Relaxed structures: Pm-3m MgPd(100) on P41212 SiO2(001)

5 cells of MgPd(100) on 2 of SiO2(001), with [02-1] along [110]; the film is strained by −0.3% and −0.3% in the plane and +0.6% along its normal. The learned potential PET-MAD placed the film on the substrate, for up to three pairs of terminations. DFT then relaxed up to 6 Å on each side of the interface, with the rest of the substrate held and the rest of the film rigid, and the same atoms of each slab alone.

The interface (20 Mg, 44 O, 20 Pd and 22 Si atoms), relaxed in r2SCAN+rVV10:
106
Lattice="4.9536 4.9536 0 -4.9536 4.9536 0 0 0 44.8" pbc="T T F"
O -1.911 6.255 6.939
O 3.043 6.255 6.939
Si -3.047 5.896 7.865
Si 1.907 5.896 7.865
O -3.693 4.457 8.164
O 1.261 4.457 8.164
O 1.221 1.936 8.936
O 1.221 6.889 8.936
Si -3.45 3.454 9.411
Si 1.504 3.454 9.411
O -1.915 3.633 9.884
O 3.039 3.633 9.884
O 0.56 3.786 10.672
O 0.56 8.74 10.672
Si -0.968 3.989 11.139
Si 3.986 3.989 11.139
O -1.185 5.525 11.582
O 3.769 5.525 11.582
O -1.302 3.046 12.404
O -1.302 7.999 12.404
Si -1.513 1.513 12.854
Si -1.513 6.466 12.854
O -3.046 6.256 13.303
O 1.908 6.256 13.303
O -0.569 1.174 14.117
O -0.569 6.128 14.117
Si 0.964 0.964 14.567
Si 0.964 5.918 14.567
O -3.779 4.385 15.017
O 1.174 4.385 15.017
O 1.302 1.908 15.831
O 1.303 6.862 15.831
Si -3.441 3.441 16.281
Si 1.513 3.441 16.281
O -1.908 3.651 16.731
O 3.046 3.651 16.731
O 0.569 3.779 17.545
O 0.569 8.733 17.545
Si -0.964 3.989 17.995
Si 3.989 3.989 17.995
O -1.174 5.523 18.445
O 3.779 5.523 18.445
O -1.302 3.046 19.259
O -1.302 7.999 19.259
Si -1.513 1.513 19.709
Si -1.513 6.466 19.709
O 1.877 6.242 20.014
O -3.023 6.219 20.256
O -0.618 1.2 20.989
O -0.529 6.111 20.964
Si 1.029 5.879 21.326
Si 0.897 0.946 21.467
O 1.328 4.345 21.752
O -4.024 4.351 21.918
O 1.528 6.824 22.54
O 1.148 1.903 22.744
Si 1.54 3.44 23.077
Si 1.505 8.345 23.08
O -1.97 3.981 23.39
O 3.075 3.406 23.575
O 0.565 4.051 24.231
O 0.593 8.285 24.431
Si -0.979 4.462 24.576
O -1.036 6.095 24.831
Si -0.968 7.822 24.855
O -1.389 3.66 25.907
Mg -2.993 3.561 27.11
Mg -0.195 2.608 27.153
Mg 3.829 4.428 27.171
Mg -2.048 6.591 27.197
Mg 0.919 5.538 27.337
Pd -4.07 5.537 28.575
Pd 2.882 6.493 28.725
Pd 1.815 3.534 28.751
Pd -1.079 4.622 28.843
Pd -0.04 7.502 28.762
Mg -0.124 2.54 30.313
Mg -3.071 3.574 30.298
Mg 3.871 4.527 30.294
Mg -2.1 6.546 30.322
Mg 0.899 5.531 30.381
Pd 1.87 3.539 31.908
Pd -1.108 4.544 31.92
Pd -4.072 5.536 31.891
Pd 2.867 6.516 31.895
Pd -0.093 7.525 31.916
Mg -0.108 2.559 33.505
Mg -3.08 3.55 33.505
Mg 3.855 4.541 33.505
Mg 0.883 5.532 33.505
Mg -2.089 6.522 33.505
Pd 1.876 3.551 35.044
Pd -1.096 4.542 35.044
Pd -4.069 5.532 35.044
Pd 2.867 6.523 35.044
Pd -0.106 7.514 35.044
Mg -0.107 2.559 36.657
Mg -3.08 3.549 36.657
Mg 3.856 4.54 36.657
Mg 0.883 5.531 36.657
Mg -2.089 6.521 36.657
Pd 1.873 3.549 38.06
Pd -1.099 4.54 38.06
Pd -4.071 5.531 38.06
Pd 2.864 6.521 38.06
Pd -0.108 7.512 38.06

The strained slab of Pm-3m MgPd(100) alone (20 Mg and 20 Pd atoms), relaxed in r2SCAN+rVV10:
40
Lattice="4.9536 4.9536 0 -4.9536 4.9536 0 0 0 24" pbc="T T F"
Mg -0.192 2.476 6.602
Mg -3.164 3.467 6.601
Mg 3.771 4.457 6.602
Mg 0.799 5.448 6.601
Mg -2.173 6.439 6.602
Pd 1.79 3.466 8.064
Pd -1.182 4.457 8.065
Pd -4.155 5.447 8.063
Pd 2.78 6.438 8.064
Pd -0.191 7.429 8.064
Mg -0.192 2.474 9.667
Mg -3.164 3.466 9.667
Mg 3.771 4.456 9.667
Mg 0.799 5.447 9.667
Mg -2.173 6.438 9.667
Pd 1.79 3.465 11.243
Pd -1.183 4.456 11.243
Pd -4.155 5.447 11.244
Pd 2.78 6.437 11.243
Pd -0.192 7.428 11.243
Mg -0.192 2.474 12.83
Mg -3.164 3.465 12.83
Mg 3.771 4.455 12.83
Mg 0.798 5.446 12.83
Mg -2.174 6.437 12.83
Pd 1.791 3.465 14.369
Pd -1.181 4.456 14.369
Pd -4.153 5.447 14.369
Pd 2.782 6.438 14.369
Pd -0.191 7.428 14.369
Mg -0.192 2.473 15.982
Mg -3.164 3.464 15.982
Mg 3.771 4.455 15.982
Mg 0.798 5.445 15.982
Mg -2.174 6.436 15.982
Pd 1.789 3.464 17.385
Pd -1.183 4.454 17.385
Pd -4.156 5.445 17.385
Pd 2.779 6.436 17.385
Pd -0.193 7.427 17.385

The interface (20 Mg, 44 O, 20 Pd and 22 Si atoms), relaxed in r2SCAN+rVV10:
106
Lattice="4.9536 4.9536 0 -4.9536 4.9536 0 0 0 44.8" pbc="T T F"
O -1.911 6.255 7.113
O 3.043 6.255 7.113
Si -3.047 5.896 8.039
Si 1.907 5.896 8.039
O -3.693 4.457 8.339
O 1.261 4.457 8.339
O 1.221 1.936 9.111
O 1.221 6.889 9.111
Si -3.45 3.454 9.586
Si 1.504 3.454 9.586
O -1.915 3.633 10.058
O 3.039 3.633 10.058
O 0.56 3.786 10.846
O 0.56 8.74 10.846
Si -0.968 3.989 11.314
Si 3.986 3.989 11.314
O -1.185 5.525 11.757
O 3.769 5.525 11.757
O -1.302 3.046 12.578
O -1.302 7.999 12.578
Si -1.513 1.513 13.028
Si -1.513 6.466 13.028
O -3.046 6.256 13.478
O 1.908 6.256 13.478
O -0.569 1.174 14.292
O -0.569 6.128 14.292
Si 0.964 0.964 14.742
Si 0.964 5.918 14.742
O -3.779 4.385 15.192
O 1.174 4.385 15.192
O 1.302 1.908 16.006
O 1.303 6.862 16.006
Si -3.441 3.441 16.456
Si 1.513 3.441 16.456
O -1.908 3.651 16.905
O 3.046 3.651 16.905
O 0.569 3.779 17.72
O 0.569 8.733 17.72
Si -0.964 3.989 18.169
Si 3.989 3.989 18.169
O -1.174 5.523 18.619
O 3.779 5.523 18.619
O -1.302 3.046 19.433
O -1.302 7.999 19.433
Si -1.513 1.513 19.883
Si -1.513 6.466 19.883
O 1.888 6.213 20.224
O -3.029 6.237 20.411
O -0.54 6.143 21.14
O -0.599 1.204 21.163
Si 1.005 5.905 21.532
Si 0.921 0.974 21.643
O 1.213 4.373 22.004
O -3.929 4.389 22.112
O 1.527 6.853 22.727
O 1.207 1.921 22.923
Si 1.495 3.465 23.307
Si 1.508 8.356 23.288
O -1.965 3.828 23.74
O 3.018 3.6 23.811
O -0.858 6.204 24.218
O 0.507 3.933 24.518
O 0.534 8.38 24.602
Si -0.952 4.656 24.678
Si -0.989 7.734 24.881
O -1.391 4.553 26.229
Pd 0.03 2.355 26.914
Pd -3.289 3.333 26.86
Pd 3.846 4.443 26.919
Pd -2.011 6.817 26.858
Pd 1.046 5.503 26.965
Mg -1.109 4.467 28.194
Mg 1.886 3.53 28.438
Mg -4.041 5.424 28.362
Mg 2.918 6.49 28.377
Mg -0.115 7.448 28.451
Pd -0.097 2.507 29.937
Pd -3.046 3.506 29.953
Pd 3.872 4.499 30.037
Pd 0.873 5.462 29.966
Pd -2.076 6.416 29.98
Mg 1.876 3.48 31.55
Mg -1.079 4.462 31.54
Mg 2.868 6.473 31.549
Mg -4.059 5.477 31.559
Mg -0.089 7.449 31.553
Pd -0.097 2.496 33.15
Pd -3.069 3.487 33.15
Pd 3.866 4.478 33.15
Pd 0.894 5.469 33.15
Pd -2.079 6.459 33.15
Mg 1.885 3.487 34.711
Mg -1.088 4.478 34.711
Mg -4.06 5.469 34.711
Mg 2.875 6.46 34.711
Mg -0.097 7.45 34.711
Pd -0.097 2.497 36.328
Pd -3.069 3.488 36.328
Pd 3.866 4.479 36.328
Pd 0.893 5.47 36.328
Pd -2.079 6.46 36.328
Mg 1.881 3.49 37.801
Mg -1.091 4.481 37.801
Mg -4.063 5.471 37.801
Mg 2.872 6.462 37.801
Mg -0.1 7.453 37.801

The strained slab of Pm-3m MgPd(100) alone (20 Mg and 20 Pd atoms), relaxed in r2SCAN+rVV10:
40
Lattice="4.9536 4.9536 0 -4.9536 4.9536 0 0 0 24" pbc="T T F"
Pd -0.126 2.497 6.559
Pd -3.098 3.486 6.559
Pd 3.837 4.476 6.559
Pd 0.864 5.468 6.559
Pd -2.107 6.46 6.56
Mg 1.855 3.487 7.967
Mg -1.117 4.478 7.967
Mg -4.089 5.468 7.966
Mg 2.847 6.459 7.966
Mg -0.126 7.449 7.967
Pd -0.126 2.496 9.591
Pd -3.098 3.487 9.591
Pd 3.837 4.478 9.591
Pd 0.865 5.468 9.591
Pd -2.107 6.459 9.591
Mg 1.856 3.486 11.144
Mg -1.116 4.478 11.144
Mg -4.089 5.468 11.144
Mg 2.846 6.459 11.144
Mg -0.126 7.45 11.144
Pd -0.126 2.496 12.731
Pd -3.098 3.486 12.731
Pd 3.837 4.477 12.731
Pd 0.865 5.468 12.731
Pd -2.107 6.459 12.731
Mg 1.856 3.487 14.293
Mg -1.116 4.478 14.293
Mg -4.088 5.468 14.293
Mg 2.847 6.459 14.293
Mg -0.125 7.45 14.293
Pd -0.126 2.497 15.91
Pd -3.098 3.487 15.91
Pd 3.837 4.478 15.91
Pd 0.865 5.469 15.91
Pd -2.107 6.46 15.91
Mg 1.853 3.489 17.382
Mg -1.119 4.48 17.382
Mg -4.091 5.471 17.382
Mg 2.844 6.461 17.382
Mg -0.129 7.452 17.382

The interface (20 Mg, 44 O, 20 Pd and 22 Si atoms), relaxed in r2SCAN+rVV10:
106
Lattice="4.9536 4.9536 0 -4.9536 4.9536 0 0 0 44.8" pbc="T T F"
O -0.788 1.311 7.263
O -0.788 6.264 7.263
Si 0.475 0.944 8.008
Si 0.475 5.897 8.008
O -3.851 4.433 8.175
O 1.103 4.433 8.175
O 1.343 1.916 8.943
O 1.343 6.87 8.943
Si -3.424 3.457 9.393
Si 1.529 3.457 9.393
O -1.89 3.669 9.83
O 3.064 3.669 9.83
O 0.587 3.775 10.672
O 0.587 8.728 10.672
Si -0.954 3.99 11.105
Si -0.954 8.944 11.105
O -1.163 5.53 11.544
O 3.791 5.529 11.544
O -1.302 3.046 12.364
O -1.302 7.999 12.364
Si -1.513 1.513 12.813
Si -1.513 6.466 12.813
O -3.046 6.256 13.263
O 1.908 6.256 13.263
O -0.569 1.174 14.077
O -0.569 6.128 14.077
Si 0.964 0.964 14.527
Si 0.964 5.918 14.527
O -3.779 4.385 14.977
O 1.174 4.385 14.977
O 1.302 1.908 15.791
O 1.303 6.862 15.791
Si -3.441 3.441 16.241
Si 1.513 3.441 16.241
O -1.908 3.651 16.691
O 3.046 3.651 16.691
O 0.569 3.779 17.505
O 0.569 8.733 17.505
Si -0.964 3.989 17.955
Si 3.989 3.989 17.955
O -1.174 5.523 18.405
O 3.779 5.523 18.405
O -1.302 3.046 19.219
O -1.302 7.999 19.219
Si -1.513 1.513 19.669
Si -1.513 6.466 19.669
O 1.911 6.216 20.142
O -3.068 6.342 20.064
O -0.574 1.156 20.928
O -0.584 6.075 20.927
Si -3.981 5.902 21.315
Si 0.949 5.877 21.398
O -3.684 4.341 21.6
O 1.152 4.365 21.927
O 1.3 1.831 22.628
O 1.258 6.871 22.636
Si -3.287 3.462 22.891
Si 1.601 3.348 23.097
O -1.698 3.559 23.184
O 3.182 3.496 23.383
O 0.803 8.963 24.165
O 0.695 3.604 24.475
Si -1.035 3.596 24.703
Si -0.76 8.597 24.684
O -1.411 5.071 25.309
O 3.7 4.997 25.466
Mg -0.319 6.293 26.382
Mg 3.116 6.643 26.414
Mg -3.003 4.856 26.507
Mg 0.991 3.085 26.619
Mg 3.869 4.012 27.168
Pd 1.05 7.862 28.232
Pd -1.029 3.942 28.288
Pd 1.75 5.06 28.3
Pd -2.159 6.894 28.346
Pd 0.092 1.073 28.353
Mg 0.924 3.05 29.934
Mg -3.029 4.877 29.899
Mg -0.13 5.986 29.882
Mg 2.959 6.915 29.868
Mg 3.895 3.977 29.962
Pd -0.037 1.004 31.52
Pd -1.066 3.969 31.537
Pd 1.897 4.994 31.527
Pd -2.075 6.927 31.519
Pd 0.936 7.906 31.526
Mg 0.922 2.979 33.149
Mg 3.895 3.97 33.149
Mg -3.041 4.96 33.149
Mg -0.068 5.951 33.149
Mg 2.904 6.942 33.149
Pd -0.068 0.999 34.688
Pd -1.058 3.971 34.688
Pd 1.914 4.962 34.688
Pd -2.049 6.944 34.688
Pd 0.923 7.934 34.688
Mg 0.921 2.979 36.301
Mg 3.894 3.97 36.301
Mg -3.041 4.96 36.301
Mg -0.069 5.951 36.301
Mg 2.903 6.942 36.301
Pd -0.069 0.997 37.704
Pd -1.06 3.969 37.704
Pd 1.912 4.96 37.704
Pd -2.051 6.941 37.704
Pd 0.921 7.932 37.704
